Relaxed surfaces of Mn4Si7 (P-4c2)

Miller indices refer to the conventional cell with roughly a = 5.5 Å, c = 17.5 Å. A slab's termination, or an adsorbate's site, needn't be the most stable one. Unless it was free, the lattice is the bulk crystal's, which may come from another functional.

A (113) slab (64 Mn and 112 Si atoms, net moment 1.7 μB), relaxed in r2SCAN with the first 64 atoms held:
176
Lattice="7.7259 0 0 3.863 20.7344 0 0 0 26.9724" pbc="T T F"
Si 2.496 2.175 11.35
Mn 7.726 2.509 11.381
Mn 1.931 6.131 11.493
Si 7.098 6.295 11.516
Si 4.491 6.214 11.637
Mn 7.726 9.939 11.73
Si 2.219 10.758 11.733
Si 7.887 12.317 11.685
Si 0.456 0.297 11.873
Mn 9.657 13.747 11.968
Si 7.726 14.945 11.994
Si 9.73 16.271 12.097
Mn 7.726 17.369 12.08
Si 7.27 20.71 12.349
Mn 5.794 0.5 12.356
Si 1.283 4.216 12.531
Mn 3.863 4.216 12.531
Si 6.443 4.216 12.531
Si 5.507 10.248 12.489
Si 9.37 18.917 12.574
Mn 5.794 7.932 12.707
Si 3.407 8.456 12.714
Mn 3.863 11.796 12.982
Si 5.867 12.895 12.965
Si 3.863 14.221 13.069
Mn 5.794 15.418 13.095
Si 8.182 8.135 13.19
Si 6.082 18.408 13.33
Mn 3.863 19.227 13.332
Si 4.491 2.217 13.426
Si 4.024 16.849 13.378
Si 7.098 2.136 13.546
Mn 1.931 2.301 13.57
Mn 7.726 5.923 13.682
Si 2.496 6.256 13.713
Si 5.23 6.076 13.979
Mn 1.931 9.787 13.957
Si 7.565 10.789 13.952
Si 9.585 12.193 14.007
Mn 7.726 13.503 14.133
Si 1.367 0.196 14.286
Si 9.585 14.814 14.259
Si 7.565 16.218 14.314
Mn 9.657 17.219 14.308
Si 6.359 0.016 14.553
Mn 3.863 0.349 14.584
Mn 5.794 3.972 14.696
Si 3.235 4.136 14.719
Si 8.354 4.055 14.84
Mn 3.863 7.78 14.934
Si 6.082 8.599 14.936
Si 4.024 10.158 14.888
Si 8.182 18.872 15.076
Mn 5.794 11.588 15.171
Si 3.863 12.786 15.197
Si 5.867 14.112 15.301
Mn 3.863 15.21 15.284
Si 11.133 18.551 15.552
Mn 5.794 19.075 15.559
Si 2.58 2.057 15.735
Si 5.146 2.057 15.735
Mn 7.726 2.057 15.735
Si 1.644 8.089 15.692
Si 5.507 16.758 15.777
Mn 1.59 6.596 6.999
Si 6.816 6.981 7.029
Mn 7.587 10.699 7.201
Si 2.293 11.125 7.33
Si 5.038 10.553 7.445
Si 9.623 16.357 7.407
Mn 9.546 13.831 7.547
Si 7.401 15.036 7.604
Si 1.148 4.271 7.71
Si 9.744 18.831 7.706
Si 7.549 20.15 7.83
Mn 5.754 0.642 7.925
Mn 7.714 17.663 7.851
Mn 3.811 4.676 8.038
Si 6.481 4.739 7.965
Si 3.249 8.532 8.127
Si 8.349 8.533 8.186
Mn 5.749 8.581 8.357
Si 6.26 12.516 8.543
Mn 3.874 12.177 8.614
Si 4.166 14.409 8.558
Si 3.815 17.101 8.559
Si 4.529 2.536 8.743
Mn 5.771 15.959 8.902
Si 5.767 18.354 8.885
Mn 3.79 19.532 8.988
Si 7.577 1.654 9.111
Si 5.074 6.503 9.116
Mn 2.009 2.655 9.167
Si 2.499 6.435 9.237
Si 1.778 0.229 9.276
Mn 7.676 6.512 9.331
Mn 1.922 10.12 9.491
Si 7.15 10.415 9.544
Si 9.416 12.362 9.569
Si 9.769 15.065 9.724
Mn 7.746 13.946 9.793
Si 4.388 10.257 9.864
Si 7.753 16.309 9.92
Mn 9.671 17.579 9.912
Mn 3.886 0.596 10.122
Si 8.301 4.382 10.125
Si 7.822 18.965 10.149
Si 3.216 4.351 10.34
Mn 5.76 4.52 10.296
Si 9.838 20.326 10.266
Mn 3.81 8.103 10.449
Si 6.351 8.349 10.53
Si 9.029 8.225 10.659
Mn 5.799 11.946 10.799
Si 3.739 12.957 10.802
Si 5.732 14.35 10.796
Si 5.307 2.345 11.038
Mn 3.862 15.665 10.958
Si 5.745 16.969 11.052
Mn 5.781 19.365 11.123
Si 3.733 18.285 11.167
Mn 1.94 5.796 15.887
Si 7.263 6.314 15.93
Mn 7.716 9.637 16.155
Si 2.002 10.714 16.159
Si 4.43 5.937 16.253
Si 7.743 12.038 16.253
Mn 9.656 13.293 16.297
Si 9.909 16.207 16.5
Mn 7.722 17.056 16.499
Si 7.86 14.687 16.553
Si 0.629 0.057 16.683
Mn 5.807 0.126 16.806
Si 7.11 20.686 16.772
Mn 3.899 3.782 16.906
Si 6.54 3.968 16.855
Si 3.744 8.736 17.027
Si 1.54 4 17.223
Mn 5.759 7.651 17.19
Si 5.748 10.041 17.187
Mn 3.875 11.346 17.291
Si 5.743 12.672 17.382
Si 3.734 13.95 17.524
Mn 5.774 15.051 17.515
Si 9.085 18.786 17.609
Mn 3.838 18.91 17.814
Si 6.266 18.603 17.947
Mn 1.898 1.83 17.991
Si 7.151 1.837 18.132
Mn 7.722 5.618 18.096
Si 1.997 6.775 18.07
Si 4.218 16.694 18.138
Si 4.536 1.903 18.221
Si 7.785 8.049 18.214
Mn 1.964 9.345 18.178
Si 7.781 10.622 18.411
Mn 7.746 13.001 18.389
Si 3.979 5.329 18.575
Si 9.72 11.866 18.596
Si 7.228 16.467 18.698
Si 9.362 14.542 18.767
Mn 9.633 16.848 18.752
Mn 7.646 20.524 19.02
Mn 5.888 3.818 19.065
Si 10.195 20.513 19.147
Si 5.042 20.587 19.062
Si 8.346 3.621 19.346
Mn 3.834 7.615 19.322
Si 5.98 6.391 19.358
Si 5.89 8.832 19.534
Si 3.676 10.118 19.488
Mn 5.808 11.239 19.478
Si 6.094 13.858 19.702
Si 3.883 12.529 19.827
Mn 3.905 14.95 19.814
Si 8.121 18.395 19.862

A (103) slab (48 Mn and 84 Si atoms, net moment 1.1 μB), relaxed in r2SCAN with the first 54 atoms held:
132
Lattice="5.463 0 0 0 23.7533 0 0 0 27.6622" pbc="T T F"
Mn 0 5.565 11.477
Si 4.217 0.481 11.567
Si 4.593 18.95 11.572
Mn 0 9.751 11.694
Si 1.08 20.44 11.741
Mn 2.732 2.19 12.034
Si 1.759 15.319 12.026
Si 3.639 16.815 12.134
Mn 2.732 6.294 12.173
Si 4.217 11.633 12.327
Si 1.08 7.856 12.483
Mn 0 22.437 12.466
Si 0.853 13.108 12.614
Mn 0 2.95 12.759
Si 3.639 4.306 12.798
Mn 2.732 18.931 12.898
Si 3.572 21.085 12.899
Si 0.853 0.838 13.027
Si 0.87 17.607 12.98
Si 3.572 9.043 13.072
Mn 2.732 23.247 13.238
Si 3.705 14.119 13.286
Si 0.87 5.189 13.549
Si 1.246 10.473 13.544
Mn 0 15.557 13.455
Si 4.383 6.679 13.718
Mn 0 19.743 13.671
Si 3.705 1.558 14.004
Mn 2.732 12.182 14.011
Si 1.824 3.054 14.111
Mn 2.732 16.286 14.15
Si 1.246 21.625 14.305
Mn 0 8.676 14.443
Si 4.383 17.848 14.46
Si 4.61 23.1 14.591
Mn 0 12.942 14.737
Si 1.824 14.298 14.775
Mn 2.732 5.17 14.875
Si 1.891 7.323 14.876
Si 4.593 3.846 14.957
Si 4.61 10.83 15.004
Si 1.891 19.035 15.049
Mn 2.732 9.486 15.215
Si 1.759 0.357 15.263
Mn 0 1.795 15.432
Si 4.593 15.181 15.526
Si 4.217 20.465 15.521
Mn 0 5.981 15.648
Si 1.08 16.671 15.695
Si 1.759 11.55 15.981
Mn 2.732 22.174 15.989
Mn 2.732 2.525 16.127
Si 3.639 13.046 16.089
Si 4.217 7.863 16.282
Si 1.686 3.814 7.138
Si 4.284 4.408 7.7
Mn 2.567 6.002 7.974
Si 1.656 0.987 8.109
Mn 0.042 2.575 8.522
Mn 5.25 6.723 8.724
Si 3.403 8.271 8.724
Si 1.092 21.297 8.876
Mn 2.895 22.788 8.883
Si 0.78 4.691 9.229
Si 3.652 13.757 9.167
Si 3.897 17.71 9.232
Si 3.742 1.189 9.261
Mn 2.713 3.294 9.294
Si 0.751 9.012 9.409
Mn 0.09 19.342 9.52
Mn 0.158 23.557 9.648
Si 1.153 14.354 9.697
Si 4.195 10.439 9.796
Si 3.613 5.404 10.064
Si 1.716 6.938 10.144
Mn 2.852 15.83 10.091
Mn 2.798 20.131 10.219
Si 4.589 21.565 10.339
Mn 5.361 12.465 10.425
Si 1.121 1.73 10.492
Si 1.925 18.013 10.621
Si 4.597 3.264 10.651
Mn 0.077 16.691 10.771
Si 4.56 7.669 10.912
Mn 2.66 8.98 10.934
Si 1.869 11.109 11.117
Si 1.938 22.649 11.089
Si 4.613 14.643 11.166
Si 1.778 4.148 11.337
Mn 2.705 13.247 11.3
Si 1.063 4.063 16.428
Mn 0.035 18.688 16.405
Si 0.827 9.348 16.59
Mn 0.034 22.947 16.699
Si 3.666 0.531 16.816
Si 3.581 17.353 16.819
Mn 2.739 15.197 16.882
Si 3.575 5.221 17.017
Si 0.912 20.829 17.012
Si 0.876 13.843 17.096
Si 3.608 10.338 17.232
Mn 2.808 19.475 17.218
Si 1.322 6.642 17.409
Mn 5.416 11.741 17.403
Si 0.878 1.396 17.502
Si 4.392 2.934 17.7
Mn 5.455 15.997 17.655
Mn 2.639 8.414 17.946
Si 3.786 21.548 17.951
Mn 2.691 12.472 18.112
Si 1.848 23.037 18.112
Si 1.392 17.817 18.168
Mn 0.017 4.948 18.333
Si 4.29 14.089 18.421
Si 4.86 19.466 18.579
Mn 5.314 9.18 18.724
Si 1.976 3.635 18.789
Si 1.652 10.543 18.815
Mn 2.737 1.44 18.872
Si 4.555 7.048 18.851
Si 4.644 0.132 19.136
Mn 2.712 5.768 19.144
Si 1.964 20.259 19.251
Mn 0.171 21.769 19.352
Si 4.245 11.253 19.457
Mn 0.068 2.311 19.643
Si 1.46 7.844 19.919
Si 3.516 8.943 20.246
Mn 2.893 22.348 20.186
Si 4.248 4.328 20.284
Si 1.238 0.308 20.44
Si 0.896 5.506 20.568

A (102) slab (48 Mn and 84 Si atoms, net moment 1.7 μB), relaxed in r2SCAN with the first 50 atoms held:
132
Lattice="5.463 0 0 0 20.3714 0 0 0 27.9267" pbc="T T F"
Si 1.891 1.49 11.565
Si 3.572 11.675 11.565
Si 4.217 2.984 11.751
Si 1.246 13.17 11.751
Mn 2.732 4.751 11.878
Mn 2.732 14.937 11.878
Si 3.639 6.975 12.216
Si 1.824 17.161 12.216
Mn 0 5.638 12.442
Mn 0 15.824 12.442
Si 4.383 9.481 12.658
Si 1.08 19.667 12.658
Si 0.87 7.987 12.782
Si 4.593 18.172 12.782
Mn 0 1.395 12.982
Mn 0 11.581 12.982
Si 0.853 3.617 13.114
Si 4.61 13.803 13.114
Mn 2.732 2.34 13.582
Mn 2.732 12.525 13.582
Si 3.572 0.153 13.669
Si 1.824 6.002 13.748
Si 1.891 10.338 13.669
Si 3.639 16.187 13.748
Si 3.705 4.513 13.933
Si 1.759 14.699 13.933
Mn 2.732 8.226 14.086
Mn 2.732 18.412 14.086
Si 4.593 6.943 14.424
Si 0.87 17.129 14.424
Mn 0 9.172 14.687
Mn 0 19.358 14.687
Si 1.246 0.955 14.943
Si 4.61 2.459 14.938
Si 4.217 11.141 14.943
Si 0.853 12.644 14.938
Mn 0 5.023 15.288
Mn 0 15.209 15.288
Si 1.759 3.58 15.401
Si 3.705 13.766 15.401
Mn 2.732 5.874 15.828
Si 1.08 7.466 15.829
Mn 2.732 16.059 15.828
Si 4.383 17.652 15.829
Si 3.572 8.745 16.176
Si 1.891 18.931 16.176
Si 4.217 0.054 16.362
Si 1.246 10.24 16.362
Mn 2.732 1.821 16.489
Mn 2.732 12.006 16.489
Mn 2.62 7.869 7.058
Mn 2.843 18.054 7.058
Si 4.252 6.119 7.192
Si 1.211 16.304 7.192
Si 3.536 10.161 7.498
Si 1.927 20.347 7.498
Mn 5.277 8.527 7.826
Mn 0.186 18.713 7.826
Si 4.84 0.735 8.086
Si 1.375 2.379 8.119
Si 0.623 10.921 8.086
Si 4.088 12.565 8.119
Si 0.876 6.521 8.329
Si 4.587 16.707 8.329
Mn 5.461 4.334 8.371
Mn 0.002 14.52 8.371
Mn 2.74 5.28 8.957
Mn 2.723 15.466 8.957
Si 1.713 9.011 9.087
Si 3.75 19.196 9.087
Si 3.583 3.144 9.323
Si 3.628 7.497 9.29
Si 1.88 13.329 9.323
Si 1.835 17.683 9.29
Mn 2.845 0.996 9.472
Mn 2.618 11.182 9.472
Si 4.49 9.879 9.767
Si 0.973 20.065 9.767
Mn 0.062 1.916 10.087
Mn 5.401 12.101 10.087
Si 4.626 5.541 10.304
Si 0.837 15.727 10.304
Si 1.143 3.958 10.407
Si 4.32 14.144 10.407
Si 1.739 6.542 10.742
Mn 5.403 7.98 10.718
Si 3.724 16.728 10.742
Mn 0.06 18.166 10.718
Si 4.478 0.175 11.21
Mn 2.686 8.812 11.197
Si 0.985 10.361 11.21
Mn 2.777 18.998 11.197
Si 3.656 4.039 16.835
Si 1.807 14.224 16.835
Mn 0.038 2.699 17.028
Mn 5.425 12.884 17.028
Si 4.406 6.543 17.267
Si 1.057 16.728 17.267
Si 0.899 5.03 17.391
Si 4.564 15.215 17.391
Mn 5.449 8.659 17.576
Mn 0.014 18.845 17.576
Si 0.898 0.684 17.812
Si 4.566 10.87 17.812
Si 1.924 7.381 18.206
Mn 2.668 9.571 18.243
Si 3.539 17.567 18.206
Mn 2.795 19.756 18.243
Si 1.875 3.058 18.38
Si 3.588 13.243 18.38
Si 3.822 1.561 18.528
Si 1.641 11.747 18.528
Mn 2.771 5.273 18.688
Mn 2.692 15.459 18.688
Si 4.711 3.976 19.009
Si 0.752 14.161 19.009
Mn 5.45 6.237 19.317
Mn 0.013 16.423 19.317
Si 4.19 8.239 19.529
Si 1.273 18.424 19.529
Si 0.641 9.835 19.635
Si 4.823 20.02 19.635
Mn 0.2 2.051 19.933
Mn 5.263 12.237 19.933
Si 2.048 0.626 20.098
Si 3.415 10.811 20.098
Mn 2.927 2.95 20.545
Si 1.212 4.571 20.462
Mn 2.536 13.136 20.545
Si 4.251 14.757 20.462
Si 3.809 5.25 20.861
Si 1.654 15.436 20.861

A (112) slab (48 Mn and 84 Si atoms, net moment 0.1 μB), relaxed in r2SCAN with the first 53 atoms held:
132
Lattice="7.7259 0 0 0 18.8495 0 0 0 25.503" pbc="T T F"
Si 1.367 6.516 10.664
Si 1.644 14.533 10.707
Si 2.004 17.222 10.727
Mn 3.863 6.718 10.931
Mn 0 16.142 10.931
Si 6.359 6.384 10.957
Si 7.27 12.805 11.233
Mn 5.794 2.863 11.316
Mn 1.931 12.287 11.316
Si 3.702 1.877 11.492
Si 5.722 0.484 11.676
Si 4.319 4.622 11.791
Mn 0 8.596 11.774
Si 2.58 8.596 11.774
Si 5.146 8.596 11.774
Si 4.319 12.569 11.758
Mn 3.863 18.02 11.774
Si 5.722 16.707 11.873
Si 3.702 15.314 12.057
Mn 1.931 4.904 12.233
Mn 5.794 14.328 12.233
Si 7.27 4.386 12.315
Mn 0 1.049 12.618
Mn 3.863 10.473 12.618
Si 6.359 10.807 12.592
Si 1.644 2.658 12.841
Si 2.004 18.818 12.822
Si 1.367 10.675 12.885
Si 0 17.494 12.945
Si 0.628 6.778 12.996
Si 3.235 6.719 13.128
Mn 5.794 6.885 13.123
Si 0.161 14.852 13.087
Mn 1.931 16.309 13.123
Si 2.219 13.324 13.399
Mn 3.863 3.091 13.536
Mn 0 12.516 13.536
Si 6.082 2.284 13.673
Mn 1.931 8.723 13.949
Si 7.098 8.889 13.944
Mn 5.794 18.148 13.949
Si 4.024 0.756 13.985
Si 4.491 8.829 14.077
Si 3.863 16.963 14.127
Si 5.23 4.932 14.187
Si 5.507 12.95 14.231
Si 5.867 15.639 14.251
Si 2.496 4.801 14.48
Mn 0 5.134 14.454
Mn 3.863 14.559 14.454
Mn 1.931 1.279 14.839
Mn 5.794 10.704 14.839
Si 3.407 11.222 14.757
Si 5.056 8.429 7.103
Si 2.462 8.572 7.145
Mn 7.693 8.404 7.168
Mn 1.849 4.362 7.839
Si 7.539 3.084 7.93
Si 2.018 1.812 8.058
Si 6.309 10.401 8.082
Si 1.427 10.466 8.089
Si 1.919 18.214 8.165
Si 0.743 6.428 8.327
Mn 3.884 10.296 8.298
Mn 7.718 0.675 8.409
Mn 5.874 6.532 8.595
Si 0.124 14.52 8.556
Si 7.443 16.963 8.568
Mn 2.025 15.825 8.668
Si 3.693 5.532 8.811
Mn 7.669 12.163 9.04
Si 2.529 12.481 8.985
Si 3.823 0.219 9.241
Mn 3.796 2.699 9.186
Si 5.631 4.139 9.214
Si 5.094 12.247 9.161
Si 5.761 1.491 9.279
Si 4.396 8.36 9.418
Mn 1.875 8.533 9.529
Si 7.054 8.438 9.556
Si 4.147 16.385 9.634
Mn 5.764 17.961 9.731
Si 6.002 14.599 9.895
Mn 0.007 4.658 9.985
Mn 3.822 14.112 10.067
Si 2.114 3.7 10.301
Mn 1.922 0.889 10.441
Si 0.097 2.315 10.41
Mn 5.817 10.355 10.411
Si 3.204 10.53 10.426
Si 0.623 10.435 10.473
Si 0.003 18.512 10.674
Si 7.576 0.204 15.061
Si 0.33 2.97 15.067
Si 0.587 10.872 15.128
Si 1.872 17.774 15.13
Mn 3.858 6.962 15.33
Mn 0.026 16.423 15.25
Si 6.439 6.949 15.36
Si 1.276 6.979 15.358
Si 7.628 13.834 15.441
Si 1.913 15.143 15.431
Mn 5.8 3.282 15.709
Mn 1.914 12.719 15.831
Si 3.424 2.985 15.869
Si 2.698 8.972 16.139
Mn 3.886 18.289 16.06
Si 5.455 1.092 16.228
Mn 0.036 8.864 16.205
Si 5.876 17.223 16.431
Si 5.295 9.054 16.537
Mn 5.836 14.645 16.463
Si 3.934 15.962 16.517
Si 4.505 5.094 16.706
Mn 1.975 5.162 16.703
Si 5.881 12.175 16.743
Si 7.11 4.923 16.765
Si 3.901 13.432 16.816
Mn 3.839 10.919 17.043
Mn 0.061 1.657 17.081
Si 2.235 0.52 17.189
Si 0.187 10.817 17.492
Mn 1.943 16.761 17.458
Mn 5.797 6.963 17.633
Si 7.547 15.611 17.631
Si 0.01 18.097 17.577
Si 0.716 7.087 17.718
Si 3.277 7.051 17.749
Mn 0.001 13.14 17.905
Si 2.043 14.374 17.994
Si 2.155 11.955 18.323
Mn 1.873 9.218 18.37

A (111) slab (48 Mn and 84 Si atoms, net moment 0.1 μB), relaxed in r2SCAN with the first 51 atoms held:
132
Lattice="7.7259 0 0 3.863 17.6221 0 0 0 26.4263" pbc="T T F"
Si 8.182 7.844 11.023
Si 5.867 1.509 11.23
Mn 3.863 15.928 11.154
Si 7.565 5.095 11.279
Mn 5.794 8.209 11.399
Mn 3.863 0.492 11.645
Si 3.407 7.718 11.584
Si 1.859 3.767 11.737
Si 9.37 16.492 11.748
Si 4.491 10.198 11.772
Si 7.098 10.166 11.914
Mn 9.657 10.328 11.876
Mn 7.726 2.5 12.096
Mn 5.794 12.294 12.317
Si 3.235 12.456 12.279
Si 5.507 6.13 12.445
Si 8.354 12.424 12.421
Si 1.859 1.234 12.456
Mn 3.863 4.509 12.548
Si 7.27 14.904 12.609
Mn 9.657 14.414 12.793
Si 11.428 17.528 12.914
Si 5.867 3.491 12.963
Mn 7.726 6.694 13.039
Si 4.319 14.778 13.17
Si 3.863 2.219 13.349
Si 2.219 5.93 13.334
Si 9.093 8.628 13.308
Mn 5.794 16.597 13.284
Mn 3.863 8.879 13.53
Si 6.359 8.557 13.622
Mn 5.794 1.094 13.76
Si 7.887 4.496 13.946
Si 2.58 10.888 13.981
Si 5.146 10.888 13.981
Mn 7.726 10.888 13.981
Si 7.887 17.28 14.016
Mn 1.931 3.06 14.202
Si 6.359 13.218 14.34
Mn 3.863 12.896 14.432
Si 7.726 1.935 14.613
Si 9.945 15.845 14.628
Mn 5.794 5.179 14.678
Si 9.093 13.148 14.654
Si 4.319 6.997 14.792
Mn 7.726 15.082 14.923
Si 2.004 0.662 14.999
Si 3.702 4.248 15.048
Mn 1.931 7.362 15.168
Si 7.27 6.872 15.353
Mn 3.863 17.267 15.414
Mn 5.664 6.916 7.166
Si 4.443 9.07 7.258
Si 3.685 5.576 7.426
Mn 9.71 9.101 7.617
Si 8.373 11.159 7.811
Si 5.881 4.351 7.949
Mn 5.805 11.23 7.9
Si 3.179 11.254 7.99
Si 7.598 7.949 8.136
Si 7.269 13.344 8.304
Mn 3.853 3.357 8.445
Si 4.347 13.302 8.403
Si 5.701 1.94 8.608
Si 1.854 6.753 8.565
Mn 9.66 13.246 8.613
Mn 7.65 5.494 8.846
Si 10.894 15.484 8.782
Mn 5.789 15.352 8.877
Si 8.374 15.373 9.039
Si 1.878 4.274 9.157
Si 3.452 0.295 9.278
Mn 3.865 7.579 9.252
Si 7.624 3.043 9.401
Si 5.335 9.449 9.484
Mn 9.654 17.369 9.53
Mn 7.74 9.744 9.706
Si 5.92 6.597 9.783
Si 2.623 9.542 9.847
Mn 1.894 1.978 10.003
Si 3.923 5.305 10.099
Si 6.436 11.781 10.146
Si 8.966 11.726 10.154
Mn 3.878 11.796 10.191
Si 0.191 0.5 10.338
Mn 5.763 3.966 10.451
Mn 7.669 13.756 10.623
Si 10.232 14.046 10.625
Si 5.153 13.911 10.788
Si 3.867 2.733 10.854
Mn 1.918 6.021 10.912
Si 6.184 16.46 10.971
Si 5.718 2.966 15.503
Si 8.363 9.369 15.623
Si 5.514 15.669 15.63
Si 3.211 9.301 15.689
Mn 5.838 9.478 15.691
Mn 3.897 1.611 15.829
Si 1.698 5.234 16.121
Mn 9.635 11.416 16.111
Si 7.071 11.523 16.123
Si 4.529 11.568 16.221
Si 5.77 0.371 16.301
Mn 7.744 3.686 16.327
Si 3.287 13.871 16.405
Mn 5.781 13.54 16.589
Si 7.652 16.712 16.558
Mn 3.845 5.896 16.787
Si 2.042 2.602 16.871
Si 8.132 13.915 16.889
Si 6.197 5.405 17.042
Mn 9.664 15.702 17.048
Si 7.793 1.385 17.202
Si 5.078 7.914 17.318
Mn 1.996 0.111 17.412
Mn 7.662 7.895 17.441
Si 2.582 7.785 17.511
Si 3.938 3.708 17.695
Mn 3.852 10.019 17.719
Si 3.92 16.527 17.807
Mn 5.784 2.279 17.899
Si 6.311 9.933 17.993
Si 9.103 9.994 17.986
Si 3.754 1.257 18.323
Mn 7.774 12.08 18.305
Si 10.336 12.053 18.264
Si 5.889 15.286 18.274
Si 5.216 12.139 18.533
Mn 3.808 14.148 18.718
Si 5.953 0.067 18.951
Si 9.116 14.183 19.055
Mn 7.859 16.317 19.146

A (111) slab (48 Mn and 84 Si atoms, net moment 0.1 μB), relaxed in r2SCAN with the first 51 atoms held:
132
Lattice="7.7259 0 0 3.863 17.6221 0 0 0 26.4263" pbc="T T F"
Si 8.182 7.844 11.023
Si 5.867 1.509 11.23
Mn 3.863 15.928 11.154
Si 7.565 5.095 11.279
Mn 5.794 8.209 11.399
Mn 3.863 0.492 11.645
Si 3.407 7.718 11.584
Si 1.859 3.767 11.737
Si 9.37 16.492 11.748
Si 4.491 10.198 11.772
Si 7.098 10.166 11.914
Mn 9.657 10.328 11.876
Mn 7.726 2.5 12.096
Mn 5.794 12.294 12.317
Si 3.235 12.456 12.279
Si 5.507 6.13 12.445
Si 8.354 12.424 12.421
Si 1.859 1.234 12.456
Mn 3.863 4.509 12.548
Si 7.27 14.904 12.609
Mn 9.657 14.414 12.793
Si 11.428 17.528 12.914
Si 5.867 3.491 12.963
Mn 7.726 6.694 13.039
Si 4.319 14.778 13.17
Si 3.863 2.219 13.349
Si 2.219 5.93 13.334
Si 9.093 8.628 13.308
Mn 5.794 16.597 13.284
Mn 3.863 8.879 13.53
Si 6.359 8.557 13.622
Mn 5.794 1.094 13.76
Si 7.887 4.496 13.946
Si 2.58 10.888 13.981
Si 5.146 10.888 13.981
Mn 7.726 10.888 13.981
Si 7.887 17.28 14.016
Mn 1.931 3.06 14.202
Si 6.359 13.218 14.34
Mn 3.863 12.896 14.432
Si 7.726 1.935 14.613
Si 9.945 15.845 14.628
Mn 5.794 5.179 14.678
Si 9.093 13.148 14.654
Si 4.319 6.997 14.792
Mn 7.726 15.082 14.923
Si 2.004 0.662 14.999
Si 3.702 4.248 15.048
Mn 1.931 7.362 15.168
Si 7.27 6.872 15.353
Mn 3.863 17.267 15.414
Mn 5.667 6.915 7.161
Si 4.44 9.064 7.267
Si 3.684 5.575 7.415
Mn 9.715 9.1 7.615
Si 8.368 11.146 7.804
Mn 5.801 11.226 7.904
Si 5.882 4.36 7.957
Si 3.176 11.254 7.995
Si 7.607 7.955 8.118
Si 7.271 13.341 8.306
Mn 3.857 3.346 8.444
Si 4.348 13.302 8.4
Si 5.717 1.934 8.61
Si 1.855 6.753 8.558
Mn 9.661 13.246 8.613
Si 10.9 15.493 8.787
Mn 7.649 5.492 8.856
Mn 5.799 15.342 8.88
Si 8.381 15.374 9.038
Si 1.881 4.277 9.161
Si 3.464 0.309 9.28
Mn 3.864 7.581 9.261
Si 7.628 3.049 9.399
Si 5.339 9.443 9.484
Mn 9.654 17.371 9.538
Mn 7.738 9.745 9.712
Si 5.925 6.606 9.775
Si 2.623 9.541 9.846
Mn 1.897 1.977 10.003
Si 3.927 5.308 10.096
Si 8.963 11.725 10.15
Si 6.436 11.78 10.146
Mn 3.879 11.799 10.195
Si 0.187 0.495 10.309
Mn 5.762 3.965 10.458
Mn 7.672 13.753 10.626
Si 10.235 14.046 10.622
Si 5.155 13.912 10.786
Si 3.867 2.732 10.855
Mn 1.92 6.021 10.918
Si 6.177 16.476 10.962
Si 5.72 2.964 15.493
Si 8.358 9.372 15.616
Si 5.517 15.67 15.625
Si 3.211 9.295 15.686
Mn 5.834 9.481 15.691
Mn 3.899 1.607 15.833
Si 1.698 5.241 16.141
Mn 9.624 11.422 16.116
Si 7.07 11.522 16.119
Si 4.529 11.571 16.215
Si 5.771 0.369 16.299
Mn 7.745 3.683 16.322
Si 3.299 13.895 16.388
Mn 5.783 13.54 16.598
Si 7.652 16.711 16.56
Mn 3.855 5.892 16.785
Si 2.04 2.604 16.858
Si 8.155 13.873 16.861
Si 6.202 5.378 17.043
Mn 9.662 15.693 17.058
Si 7.791 1.392 17.194
Si 5.095 7.907 17.312
Mn 1.992 0.111 17.414
Si 2.583 7.766 17.512
Mn 7.694 7.924 17.462
Si 3.926 3.707 17.695
Mn 3.852 10.021 17.713
Si 3.909 16.544 17.825
Mn 5.783 2.29 17.896
Si 6.248 9.949 17.986
Si 9.171 9.974 17.976
Si 3.746 1.27 18.325
Si 10.348 12.048 18.259
Si 5.876 15.289 18.269
Mn 7.719 12.048 18.372
Si 5.169 12.152 18.543
Mn 3.777 14.158 18.709
Si 5.944 0.075 18.962
Si 9.078 14.198 19.049
Mn 7.836 16.338 19.155
